Relaxed structures from a DFT study of these cases:
- an O vacancy with added F near the interface of amorphous HfO2 on amorphous SiO2
- an O vacancy near the interface of amorphous HfO2 on amorphous SiO2

They can include metastable forms and reference structures, such as a clean host or a free molecule. Learned potentials proposed many of the starting structures, and made any amorphous part.

A periodic cell (FHf40O150Si35, charge -1), relaxed in r2SCAN:
226
Lattice="11 0 0 0 11 0 0 0 24.3671" pbc="T T T"
O 7.097 3.653 0.092
Hf 8.057 7.35 0.114
Si 8.07 2.324 0.169
Hf 3.288 10.683 0.277
O 0.817 8.604 0.49
O 1.225 3.254 0.574
O 7.096 1.166 0.815
Hf 4.353 7.549 0.945
O 9.388 2.766 1.043
Hf 10.628 4.631 1.132
O 6.273 8 1.232
O 1.552 0.217 1.309
O 8.761 5.737 1.273
Hf 10.802 10.204 1.271
O 9.089 8.664 1.4
Hf 7.361 10.087 1.498
O 3.982 0.797 1.878
O 3.496 9.255 1.889
O 9.138 0.154 1.995
Hf 2.258 2.081 2.087
O 0.584 5.923 2.325
O 4.157 3.261 2.357
O 3.379 6.668 2.468
Hf 5.682 1.879 2.6
O 7.434 2.851 2.81
Hf 7.793 4.847 2.907
O 5.957 10.804 2.901
O 0.304 1.696 3.043
O 0.232 9.073 2.99
Hf 9.338 1.913 3.143
O 9.804 4.149 3.165
O 5.832 5.369 3.326
Hf 1.661 7.61 3.308
O 7.665 9.162 3.311
O 1.821 3.668 3.39
Hf 3.78 4.897 3.534
Hf 9.401 8.188 3.481
Hf 3.794 10.447 3.545
O 2.61 1.024 3.956
O 8.214 6.559 3.971
O 8.361 0.588 4.428
Hf 0.297 5.041 4.385
O 5.376 1.731 4.539
O 10.912 7.096 4.543
O 2.827 8.789 4.456
O 2.162 6.009 4.621
Hf 6.895 10.06 4.92
Hf 1.175 2.083 5.011
O 7.504 4.282 5.003
O 9.985 2.512 5.241
O 4.895 10.125 5.156
O 3.923 3.953 5.306
Hf 6.523 6.17 5.267
O 9.238 8.93 5.375
O 4.526 6.332 5.546
O 6.348 8.141 5.498
O 0.342 0.28 5.64
O 1.274 3.955 5.827
O 10.111 5.322 6.093
Hf 4.261 8.369 6.148
Hf 9.302 0.619 6.207
Hf 4.529 2.254 6.255
Hf 8.733 3.881 6.504
O 2.536 1.748 6.574
Hf 2.778 5.245 6.595
Hf 9.792 7.363 6.555
O 7.488 10.709 6.768
O 7.787 5.958 6.901
O 2.964 9.794 7.004
Hf 1.03 10.127 7.103
O 8.332 2.014 7.194
O 0.521 8.139 7.209
O 4.953 0.607 7.422
O 5.96 2.953 7.547
O 3.146 7.088 7.473
F 8.546 8.209 7.841
O 10.146 10.654 7.832
O 5.104 8.793 7.917
O 3.437 3.799 7.952
O 1.237 5.54 8.009
O 0.143 2.875 8.139
Hf 6.777 0.981 8.261
Hf 1.986 2.282 8.522
O 5.552 5.772 8.466
O 8.805 4.163 8.574
O 1.685 0.237 8.665
Hf 3.849 10.513 8.796
Hf 7.668 6.02 8.946
Hf 1.694 7.358 8.966
O 9.723 6.435 9.129
Hf 5.151 3.91 9.238
Hf 10.826 4.574 9.187
Hf 4.795 7.482 9.381
O 3.663 1.577 9.513
O 3.081 8.759 9.537
O 6.008 10.515 9.584
O 8.473 1.008 9.653
O 0.342 8.856 9.725
Hf 10.114 10.656 9.812
O 6.83 7.582 9.889
O 6.116 2.212 10.052
O 3.286 6.25 10.069
O 6.934 4.59 10.216
O 1.478 3.555 10.314
Hf 8.091 2.899 10.484
O 0.812 6.137 10.529
O 8.97 9.235 10.705
O 0.043 0.915 10.939
O 9.922 3.717 10.902
Hf 10.248 7.54 10.868
Hf 6.952 9.399 10.943
O 4.062 3.84 11.024
O 4.997 8.469 11.302
O 3.82 10.772 11.361
Hf 4.248 1.799 11.464
Hf 2.499 5.122 11.504
Hf 0.321 2.615 11.843
O 8.803 6.56 11.892
Si 4.086 9.448 12.233
O 7.268 10.858 12.21
O 2.425 2 12.396
O 8.041 2.362 12.367
O 0.259 7.804 12.529
O 5.549 1.728 12.925
Si 7.085 1.227 13.027
O 0.958 4.371 12.992
O 7.128 8.197 12.97
O 2.82 8.764 12.983
O 3.388 5.939 13.1
Si 8.254 7.038 13.306
O 5.101 9.798 13.489
O 0.303 1.905 13.73
Si 1.843 1.487 13.856
O 1.981 10.921 14.037
Si 10.951 7.613 14.083
O 7.599 5.854 14.188
Si 6.082 8.709 14.157
O 9.585 4.18 14.288
O 9.344 7.789 14.256
Si 0.177 4.601 14.429
Si 4.256 6.072 14.438
Si 2.2 9.382 14.358
O 5.277 7.356 14.487
O 7.502 0.958 14.574
O 5.017 4.643 14.659
O 0.352 6.182 14.693
O 2.762 2.222 14.94
O 0.822 8.725 14.862
Si 8.338 4.776 15.151
O 7.021 9.417 15.28
O 3.249 9.266 15.581
Si 7.687 10.864 15.721
O 7.184 3.804 15.776
O 0.67 3.906 15.807
O 3.426 6.29 15.836
Si 5.57 3.916 16.001
O 9.243 10.879 16.221
O 4.925 2.453 16.31
Si 3.371 2.017 16.416
O 9.064 5.496 16.401
O 0.309 1.453 16.828
O 3.065 0.524 16.926
Si 3.343 9.949 17.033
O 6.905 0.299 17.063
Si 0.878 2.974 17.101
O 5.056 4.814 17.274
Si 4.192 6.199 17.264
Si 10.02 0.653 17.422
O 2.475 2.951 17.396
O 5.315 7.344 17.491
O 4.818 9.858 17.588
Si 8.926 5.727 17.979
O 2.416 9.117 18.057
O 9.15 1.801 18.207
Si 6.183 10.394 18.165
O 7.644 6.589 18.29
O 3.106 6.49 18.432
O 0.14 3.49 18.453
O 10.223 6.529 18.49
Si 6.439 7.537 18.635
O 6.997 9.056 18.584
O 10.403 10.577 18.576
O 8.69 4.331 18.75
Si 9.674 3.098 19.037
Si 2.609 7.895 19.109
O 5.96 0.287 19.474
O 1.196 7.634 19.768
Si 10.661 7.224 19.873
O 5.896 7.109 20.101
Si 9.903 10.196 20.075
O 9.834 8.586 20.194
O 3.639 8.368 20.282
O 8.438 10.796 20.385
O 9.678 2.855 20.649
Si 7.019 0.511 20.661
O 7.201 2.099 20.804
O 10.458 6.146 21.07
Si 4.731 7.525 21.145
O 10.945 10.854 21.133
Si 8.376 2.845 21.62
O 3.963 6.23 21.74
O 7.836 4.313 22.013
O 6.354 10.929 21.995
O 5.439 8.457 22.28
O 1.066 7.465 22.538
Si 0.449 0.269 22.607
O 1.003 1.812 22.611
Si 10.69 6.546 22.63
O 5.236 4.167 22.697
O 2.632 4.044 22.786
Si 3.906 5.082 22.906
O 1.756 10.222 22.938
O 8.603 2.033 23.014
Si 6.139 9.725 23.019
O 9.453 7.427 23.124
Si 6.721 4.598 23.168
Si 1.979 2.752 23.535
Si 1.637 8.604 23.494
O 6.772 6.137 23.562
O 10.857 5.307 23.654
O 7.515 9.346 23.794
O 10.429 10.919 23.777
O 3.215 8.536 23.859
O 3.082 1.733 24.15
O 5.225 10.275 24.24
O 3.958 5.855 24.316

A periodic cell (FHf40O150Si35, charge +1), relaxed in r2SCAN:
226
Lattice="11 0 0 0 11 0 0 0 24.3671" pbc="T T T"
O 7.044 3.677 0.078
Hf 8.043 7.338 0.145
Si 8.005 2.362 0.176
Hf 3.326 10.751 0.219
O 1.206 3.266 0.573
O 0.825 8.731 0.602
O 7.042 1.237 0.908
Hf 4.338 7.591 0.881
O 9.311 2.778 1.095
Hf 10.604 4.6 1.148
O 6.249 8.011 1.192
O 1.66 0.255 1.298
O 9.056 8.712 1.387
Hf 7.261 10.073 1.424
Hf 10.83 10.403 1.406
O 8.725 5.834 1.519
O 4.01 0.884 1.868
O 3.472 9.28 1.868
O 8.995 0.112 2.042
Hf 2.254 2.101 2.057
O 0.649 5.855 2.29
O 4.161 3.379 2.507
O 3.45 6.703 2.467
Hf 5.653 1.955 2.687
O 0.145 1.369 2.924
O 5.868 10.778 2.916
O 7.38 2.995 2.981
O 0.197 9.116 3.022
Hf 9.229 1.864 3.11
O 9.818 4.09 3.247
Hf 7.911 4.954 3.222
Hf 1.641 7.618 3.214
O 7.506 9.036 3.237
O 1.518 3.441 3.411
Hf 9.346 8.246 3.385
Hf 3.735 10.451 3.493
O 5.987 5.487 3.64
Hf 4.012 5.085 3.662
O 2.556 1.005 3.914
Hf 0.386 4.967 4.333
O 8.121 0.546 4.429
O 8.36 6.642 4.357
O 10.911 7.082 4.41
O 2.767 8.757 4.455
O 5.331 1.707 4.611
O 2.191 5.974 4.577
Hf 6.718 10.014 4.738
Hf 1.15 1.964 4.994
O 10 2.255 5.201
O 4.745 10.15 5.181
O 3.885 3.893 5.315
O 9.234 9.108 5.286
O 7.642 4.38 5.448
O 6.18 8.14 5.461
O 4.481 6.288 5.575
O 0.357 0.122 5.706
Hf 6.541 6.182 5.707
O 1.279 3.864 5.823
Hf 9.317 0.301 6.033
O 10.162 5.248 6.037
Hf 4.136 8.369 6.116
Hf 9.821 7.255 6.206
Hf 4.471 2.223 6.337
O 2.464 1.658 6.616
Hf 9.052 3.559 6.603
Hf 2.754 5.164 6.576
O 7.371 10.447 6.845
O 8.232 1.734 7.041
O 8.059 6.706 7.061
O 0.444 8.032 7.121
O 2.818 9.768 7.295
Hf 0.864 10.054 7.302
O 3.125 7.043 7.422
O 4.988 0.57 7.491
F 7.609 9.205 7.521
O 5.901 2.963 7.623
O 9.843 10.431 7.772
O 3.42 3.724 7.941
O 5.069 8.76 7.892
O 10.977 3.01 8.004
O 1.249 5.492 8.021
O 5.817 5.795 8.092
Hf 6.727 1.145 8.384
Hf 1.845 2.264 8.504
O 8.76 4.2 8.511
O 0.961 0.46 8.752
Hf 1.673 7.388 8.803
Hf 4.038 10.358 8.919
Hf 7.789 6.046 8.976
Hf 10.821 4.619 9.22
O 9.793 6.486 9.232
Hf 5.085 4.073 9.255
Hf 4.901 7.395 9.342
O 3.409 1.325 9.459
O 0.427 8.947 9.535
O 3.173 8.518 9.632
O 6.089 10.504 9.614
O 8.473 1.226 9.658
O 6.943 7.637 9.79
Hf 10.096 10.864 9.757
O 3.771 5.817 9.914
O 6.006 2.256 10.054
O 6.856 4.685 10.238
O 1.389 3.536 10.259
O 1.062 6.274 10.499
Hf 8.001 3.006 10.633
O 9.066 9.309 10.628
O 9.862 3.765 10.923
Hf 10.401 7.696 10.871
O 3.992 3.662 11.02
Hf 7.057 9.38 11.005
O 10.834 0.928 11.183
O 3.864 10.601 11.242
O 5.115 8.356 11.268
Hf 4.17 1.678 11.399
Hf 2.586 5.085 11.469
Hf 0.281 2.649 11.918
O 8.954 6.668 11.861
Si 4.168 9.325 12.19
O 7.377 10.926 12.153
O 2.365 1.905 12.337
O 7.856 2.479 12.477
O 0.341 7.935 12.55
O 5.437 1.571 12.878
O 1.063 4.378 12.973
O 3.496 5.935 12.994
O 7.257 8.231 12.966
O 2.923 8.707 13.006
Si 7.006 1.21 13.054
Si 8.389 7.069 13.303
O 5.221 9.763 13.381
O 0.334 1.948 13.794
Si 1.857 1.452 13.853
O 1.994 10.882 13.989
O 7.712 5.865 14.131
Si 0.056 7.647 14.107
Si 6.163 8.695 14.145
O 9.673 4.194 14.243
O 9.449 7.811 14.283
Si 0.265 4.605 14.428
Si 4.331 6.06 14.369
O 5.364 7.332 14.406
Si 2.307 9.37 14.37
O 7.424 0.93 14.586
O 5.076 4.63 14.588
O 0.452 6.189 14.634
O 2.819 2.197 14.888
O 0.957 8.697 14.924
Si 8.417 4.779 15.123
O 7.047 9.402 15.297
O 3.397 9.315 15.556
O 7.237 3.824 15.725
O 3.474 6.306 15.739
O 0.725 3.923 15.814
Si 7.668 10.868 15.759
Si 5.619 3.926 15.954
O 4.966 2.468 16.265
O 9.221 10.922 16.251
Si 3.413 2.025 16.382
O 9.143 5.479 16.383
O 0.316 1.466 16.843
O 3.102 0.535 16.894
Si 3.363 9.961 17.038
O 6.848 0.294 17.074
Si 0.909 2.978 17.112
O 5.083 4.84 17.202
Si 4.21 6.221 17.193
O 2.514 2.951 17.364
O 5.325 7.369 17.44
Si 10.022 0.68 17.453
O 4.777 9.85 17.723
Si 8.952 5.744 17.959
O 2.364 9.107 17.975
O 9.157 1.833 18.231
O 7.643 6.591 18.196
Si 6.171 10.394 18.21
O 3.098 6.504 18.337
O 0.171 3.501 18.463
O 10.224 6.562 18.505
Si 6.451 7.541 18.59
O 7.016 9.06 18.576
O 10.396 10.609 18.617
O 8.72 4.363 18.756
Si 2.603 7.899 19.042
Si 9.698 3.128 19.054
O 5.96 0.296 19.511
O 1.226 7.621 19.776
Si 10.684 7.239 19.889
O 5.91 7.11 20.061
Si 9.89 10.212 20.11
O 3.659 8.387 20.188
O 9.868 8.602 20.229
O 8.414 10.783 20.42
Si 7.015 0.533 20.689
O 9.685 2.889 20.671
O 7.208 2.118 20.818
O 10.486 6.167 21.099
Si 4.727 7.548 21.076
O 10.883 10.885 21.209
Si 8.376 2.873 21.631
O 3.939 6.273 21.689
O 7.825 4.339 22.019
O 6.337 10.977 22.038
O 5.41 8.485 22.238
O 0.981 1.866 22.611
Si 0.41 0.331 22.658
O 5.203 4.214 22.667
Si 10.659 6.569 22.659
O 1.025 7.501 22.654
O 2.591 4.107 22.771
Si 3.877 5.136 22.857
O 8.578 2.06 23.042
Si 6.141 9.719 22.993
O 1.717 10.285 22.979
O 9.413 7.436 23.142
Si 6.689 4.62 23.151
Si 1.969 2.803 23.51
O 6.763 6.148 23.583
Si 1.587 8.679 23.568
O 10.763 5.32 23.704
O 3.191 8.619 23.844
O 7.518 9.329 23.765
O 10.443 0.042 23.896
O 3.095 1.799 24.122
O 3.92 5.913 24.269
O 5.285 10.252 24.29

A periodic cell (FHf40O150Si35, charge +1), relaxed in r2SCAN:
226
Lattice="11 0 0 0 11 0 0 0 24.3671" pbc="T T T"
Hf 7.99 7.364 0.038
Si 7.985 2.32 0.132
O 7.052 3.674 0.07
Hf 3.237 10.691 0.283
O 0.725 8.615 0.458
O 1.164 3.256 0.636
O 7.009 1.181 0.825
O 9.312 2.759 1.014
Hf 4.268 7.531 0.976
Hf 10.531 4.63 1.07
O 6.184 7.987 1.206
Hf 10.732 10.217 1.236
O 1.498 0.211 1.307
O 8.699 5.775 1.275
O 9.005 8.679 1.358
Hf 7.251 10.089 1.455
O 3.893 0.804 1.925
O 3.4 9.239 1.938
O 9.043 0.135 1.96
Hf 2.147 2.04 2.124
O 0.559 5.821 2.344
O 4.015 3.275 2.462
O 3.283 6.658 2.542
Hf 5.58 1.898 2.646
O 7.33 2.88 2.799
Hf 7.724 4.862 2.888
O 5.845 10.807 2.94
O 0.208 1.598 3.032
O 0.174 9.062 2.961
Hf 9.247 1.893 3.078
O 9.704 4.13 3.127
O 7.546 9.156 3.269
O 5.764 5.387 3.378
Hf 1.584 7.627 3.371
Hf 9.295 8.205 3.387
Hf 3.767 4.936 3.618
Hf 3.718 10.423 3.562
O 1.65 3.535 3.673
O 2.491 0.94 3.975
O 8.139 6.575 3.982
Hf 0.222 4.978 4.29
O 8.244 0.602 4.374
O 10.824 7.082 4.443
O 5.307 1.751 4.591
O 2.748 8.761 4.565
O 2.059 5.91 4.743
Hf 6.773 10.089 4.87
O 7.451 4.287 5.01
Hf 1.092 1.929 5.052
O 9.96 2.491 5.181
O 4.768 10.173 5.242
Hf 6.493 6.176 5.303
O 9.136 8.954 5.299
O 3.841 3.939 5.383
O 4.458 6.354 5.524
O 6.245 8.164 5.499
O 0.242 0.177 5.682
O 10.148 5.303 5.985
Hf 9.187 0.55 6.149
O 1.158 3.794 6.2
Hf 4.221 8.403 6.193
Hf 4.509 2.249 6.342
Hf 8.764 3.871 6.433
Hf 9.746 7.359 6.369
O 2.512 1.645 6.614
Hf 2.841 5.29 6.655
O 7.332 10.784 6.707
O 7.932 6.018 6.8
O 0.458 8.116 7.114
O 8.382 2.02 7.19
Hf 0.818 10.148 7.28
O 0.395 3.31 7.378
O 2.773 9.759 7.441
O 3.243 7.087 7.527
O 4.923 0.633 7.571
O 5.97 2.991 7.591
O 9.821 10.472 7.77
F 8.606 8.062 7.881
O 3.475 3.762 7.983
O 1.27 5.647 7.986
O 5.135 8.795 7.956
Hf 6.792 1.072 8.276
O 5.748 5.827 8.265
O 8.982 4.253 8.466
Hf 2.037 2.243 8.555
O 0.837 0.648 8.693
Hf 1.711 7.532 8.822
Hf 7.806 6.104 8.851
Hf 4.112 10.35 9.002
Hf 10.871 4.739 9.175
Hf 5.147 4.098 9.308
O 9.839 6.47 9.333
Hf 4.939 7.394 9.423
O 3.423 1.294 9.547
O 0.44 9.029 9.566
O 6.166 10.499 9.613
O 8.475 1.188 9.659
O 3.215 8.551 9.729
Hf 10.088 10.848 9.771
O 6.956 7.579 9.894
O 3.806 5.841 10.015
O 6.004 2.271 10.086
O 1.368 3.502 10.119
O 7 4.667 10.155
O 1.11 6.315 10.48
Hf 8.053 2.973 10.607
O 9.097 9.304 10.699
O 9.924 3.75 10.857
Hf 10.425 7.708 10.926
Hf 7.092 9.371 11.027
O 3.976 3.68 11.067
O 10.833 0.902 11.212
O 5.156 8.386 11.346
O 3.976 10.648 11.311
Hf 4.27 1.719 11.472
Hf 2.625 5.152 11.531
Hf 0.328 2.644 11.85
O 9.021 6.668 11.921
O 7.366 10.92 12.192
Si 4.226 9.364 12.266
O 2.4 1.889 12.36
O 7.924 2.464 12.462
O 0.39 7.913 12.598
O 1.083 4.4 12.913
O 5.504 1.637 12.967
O 3.524 6.01 13.04
O 7.287 8.224 13.002
O 2.936 8.772 13.021
Si 7.068 1.223 13.091
Si 8.416 7.063 13.341
O 5.258 9.781 13.476
Si 1.808 1.413 13.842
O 0.347 2.083 13.779
O 1.651 10.832 13.868
O 7.714 5.851 14.136
Si 0.079 7.587 14.147
O 9.667 4.164 14.226
Si 6.225 8.711 14.198
O 9.478 7.785 14.334
Si 2.214 9.418 14.341
Si 0.269 4.534 14.389
Si 4.359 6.105 14.423
O 5.406 7.364 14.504
O 7.496 0.943 14.622
O 5.069 4.65 14.603
O 0.454 6.115 14.629
O 2.833 1.933 14.949
O 0.998 8.595 14.992
Si 8.423 4.755 15.11
O 7.166 9.406 15.312
O 3.32 9.579 15.485
O 7.239 3.806 15.712
O 0.751 3.888 15.786
O 3.484 6.331 15.783
Si 7.817 10.859 15.759
Si 5.625 3.911 15.948
O 9.399 10.938 16.143
O 4.995 2.441 16.237
Si 3.455 1.979 16.442
O 9.147 5.453 16.371
O 0.442 1.452 16.862
Si 3.467 10.003 17.026
Si 0.972 2.991 17.108
O 7.138 0.226 17.172
O 3.2 0.579 17.188
O 5.082 4.805 17.209
Si 4.175 6.16 17.25
O 2.579 3.021 17.323
Si 10.118 0.674 17.41
O 5.002 9.837 17.366
O 5.238 7.326 17.601
Si 8.939 5.727 17.94
O 2.567 9.056 17.961
O 9.248 1.835 18.168
O 7.576 6.492 18.177
Si 6.273 10.317 18.166
O 3.026 6.391 18.372
O 0.231 3.507 18.462
O 10.175 6.618 18.45
O 10.408 10.574 18.569
Si 6.431 7.45 18.681
O 7.005 8.962 18.668
O 8.772 4.349 18.752
Si 9.752 3.115 19.032
Si 2.632 7.841 19.033
O 5.929 0.206 19.457
O 1.195 7.697 19.689
Si 10.666 7.27 19.833
Si 9.891 10.22 20.068
O 5.942 7.005 20.168
O 3.679 8.285 20.202
O 9.844 8.614 20.224
O 8.416 10.802 20.376
Si 6.982 0.499 20.635
O 9.674 2.843 20.644
O 7.171 2.09 20.741
O 10.476 6.166 21.018
Si 4.731 7.482 21.137
O 10.926 10.9 21.125
Si 8.34 2.83 21.572
O 3.92 6.238 21.784
O 7.793 4.296 21.975
O 6.314 10.958 21.994
O 5.372 8.48 22.262
O 1.046 7.478 22.52
Si 0.416 0.299 22.6
O 0.964 1.841 22.648
Si 10.67 6.555 22.58
O 5.182 4.155 22.695
O 2.578 4.063 22.846
Si 3.868 5.082 22.932
O 8.52 2.019 22.986
Si 6.069 9.745 22.994
O 1.724 10.246 22.951
Si 6.678 4.59 23.121
O 9.42 7.412 23.093
O 6.734 6.135 23.504
Si 1.586 8.62 23.486
Si 1.933 2.768 23.579
O 10.819 5.314 23.622
O 7.446 9.35 23.776
O 10.386 10.949 23.765
O 3.157 8.548 23.899
O 3.028 1.747 24.208
O 5.185 10.29 24.257
O 3.933 5.839 24.359

A periodic cell (FHf40O150Si35, charge +1), relaxed in r2SCAN:
226
Lattice="11 0 0 0 11 0 0 0 24.3671" pbc="T T T"
O 7.008 3.703 0.063
Hf 8.021 7.38 0.13
Si 7.979 2.4 0.177
Hf 3.284 10.76 0.24
O 0.788 8.683 0.505
O 1.17 3.302 0.589
O 7.031 1.28 0.948
Hf 4.328 7.608 0.895
O 9.286 2.845 1.078
Hf 10.565 4.66 1.148
O 6.235 8.041 1.217
O 1.574 0.262 1.289
Hf 10.778 10.309 1.265
O 9.048 8.747 1.382
O 8.697 5.875 1.507
Hf 7.263 10.12 1.473
O 3.961 0.901 1.881
O 3.407 9.288 1.885
O 9.058 0.173 1.968
Hf 2.207 2.103 2.058
O 0.64 5.889 2.307
O 4.145 3.402 2.534
O 3.446 6.721 2.481
Hf 5.642 1.985 2.7
O 0.201 1.588 2.925
O 5.826 10.813 2.926
O 7.365 3.053 2.99
O 0.212 9.135 2.964
Hf 9.221 1.93 3.084
O 9.806 4.162 3.238
Hf 7.887 5.021 3.238
Hf 1.656 7.663 3.23
O 7.542 9.143 3.278
Hf 9.344 8.3 3.404
O 1.535 3.492 3.496
Hf 3.723 10.476 3.506
Hf 4.012 5.114 3.684
O 5.972 5.539 3.668
O 2.528 1.016 3.916
O 8.163 0.626 4.32
Hf 0.356 5.049 4.334
O 8.379 6.691 4.351
O 10.937 7.149 4.423
O 2.764 8.787 4.493
O 5.338 1.731 4.628
O 2.194 5.997 4.598
Hf 6.682 10.105 4.83
Hf 1.108 1.977 4.987
O 9.985 2.346 5.173
O 4.697 10.217 5.231
O 3.877 3.909 5.341
O 9.253 9.126 5.297
O 7.632 4.46 5.478
O 6.154 8.196 5.486
O 0.281 0.161 5.567
O 4.46 6.333 5.593
O 1.292 3.91 5.83
Hf 6.53 6.235 5.781
Hf 9.198 0.381 6.04
O 10.18 5.317 6.03
Hf 9.834 7.343 6.218
Hf 4.141 8.422 6.17
Hf 4.459 2.211 6.358
O 2.423 1.64 6.602
Hf 9.074 3.626 6.598
Hf 2.817 5.22 6.616
O 7.289 10.696 6.661
O 8.071 6.853 7.078
O 0.476 8.111 7.099
O 8.383 1.838 7.169
Hf 0.872 10.155 7.152
O 2.798 9.712 7.328
O 3.222 7.053 7.534
O 4.882 0.56 7.554
O 5.923 2.841 7.637
O 9.911 10.417 7.689
O 0.035 3.12 7.872
O 3.437 3.709 7.929
O 1.255 5.561 7.96
O 5.866 5.802 8.001
O 5.09 8.832 7.96
Hf 6.802 0.9 8.315
Hf 1.832 2.257 8.506
O 8.822 4.283 8.497
O 0.947 0.461 8.684
Hf 1.626 7.457 8.778
Hf 7.808 6.086 8.961
Hf 3.93 10.355 9.021
F 7.995 9.948 9.088
Hf 10.839 4.677 9.224
O 9.823 6.54 9.235
Hf 5.108 4.024 9.285
Hf 4.873 7.389 9.357
O 3.369 1.333 9.47
O 0.367 8.942 9.598
O 8.447 1.302 9.656
O 3.13 8.492 9.687
Hf 10.009 10.696 9.736
O 6.908 7.597 9.836
O 5.831 10.636 9.784
O 3.856 5.765 9.954
O 5.964 2.273 10.101
O 1.383 3.524 10.214
O 6.855 4.697 10.175
O 1.096 6.227 10.428
Hf 7.988 3.003 10.605
O 9.879 3.754 10.879
Hf 7.103 9.398 10.921
O 10.784 0.924 11.035
O 3.964 3.624 11.035
Hf 10.422 7.647 10.965
O 9.217 9.273 11.034
O 5.109 8.412 11.249
O 3.711 10.604 11.318
Hf 4.237 1.648 11.396
Hf 2.587 5.06 11.474
O 8.946 6.562 11.837
Hf 0.28 2.588 11.861
O 7.336 10.941 12.106
Si 4.155 9.331 12.211
O 2.362 1.881 12.307
O 7.865 2.479 12.462
O 0.49 7.649 12.585
O 5.444 1.577 12.925
O 7.265 8.21 12.911
Si 7.018 1.216 13.044
O 1.018 4.344 12.967
O 3.473 5.909 13.003
O 2.949 8.653 13.043
Si 8.379 7.031 13.258
O 5.221 9.768 13.39
O 0.314 1.874 13.733
Si 1.85 1.402 13.81
O 1.981 10.832 13.98
O 7.683 5.855 14.111
Si 0.092 7.53 14.136
Si 6.179 8.673 14.094
O 9.483 7.755 14.206
O 9.638 4.177 14.267
Si 0.24 4.539 14.436
Si 4.329 6.056 14.363
O 5.365 7.32 14.36
Si 2.305 9.326 14.384
O 7.475 0.892 14.553
O 5.065 4.623 14.582
O 0.449 6.102 14.763
O 2.794 2.143 14.868
O 0.951 8.642 14.918
Si 8.381 4.783 15.119
O 7.076 9.354 15.254
O 3.383 9.284 15.584
O 7.221 3.804 15.715
O 3.5 6.319 15.748
Si 7.668 10.822 15.727
O 0.681 3.804 15.802
Si 5.606 3.909 15.942
O 4.96 2.447 16.226
O 9.206 10.869 16.253
Si 3.416 1.993 16.353
O 9.047 5.536 16.383
O 3.154 0.511 16.903
O 0.33 1.377 16.852
O 6.79 0.251 17.006
Si 0.91 2.896 17.111
Si 3.364 9.936 17.061
O 5.069 4.806 17.203
Si 4.255 6.222 17.19
O 2.515 2.909 17.343
Si 10.022 0.609 17.449
O 5.434 7.314 17.396
O 4.763 9.77 17.781
Si 8.946 5.707 17.977
O 2.333 9.12 18
Si 6.174 10.358 18.182
O 9.169 1.753 18.251
O 7.68 6.545 18.402
O 3.178 6.554 18.353
O 0.19 3.415 18.473
O 10.249 6.498 18.493
O 7.062 9.049 18.535
Si 6.479 7.536 18.611
O 10.383 10.517 18.591
O 8.739 4.285 18.701
Si 9.709 3.064 19.051
Si 2.6 7.913 19.059
O 6.003 0.272 19.481
O 1.226 7.557 19.759
Si 10.682 7.195 19.875
O 5.856 7.185 20.068
Si 9.902 10.169 20.098
O 3.598 8.435 20.245
O 9.878 8.562 20.235
O 8.439 10.753 20.457
Si 7.034 0.511 20.678
O 9.683 2.87 20.677
O 7.216 2.099 20.799
O 10.455 6.143 21.099
Si 4.688 7.596 21.102
O 10.943 10.879 21.134
Si 8.364 2.866 21.625
O 3.911 6.309 21.711
O 7.81 4.336 22
O 6.325 10.983 22.024
O 5.388 8.507 22.276
Si 0.431 0.338 22.592
O 0.981 1.882 22.604
O 5.188 4.245 22.645
Si 10.648 6.595 22.642
O 1.029 7.511 22.574
O 2.578 4.13 22.795
Si 3.864 5.161 22.866
O 8.545 2.067 23.049
Si 6.114 9.756 23.012
O 1.738 10.298 22.951
Si 6.677 4.642 23.128
O 9.415 7.477 23.143
Si 1.938 2.831 23.529
Si 1.599 8.674 23.499
O 6.771 6.173 23.556
O 10.76 5.366 23.707
O 10.422 0.011 23.784
O 3.185 8.623 23.848
O 7.487 9.374 23.798
O 3.046 1.824 24.169
O 3.932 5.927 24.285
O 5.242 10.303 24.292
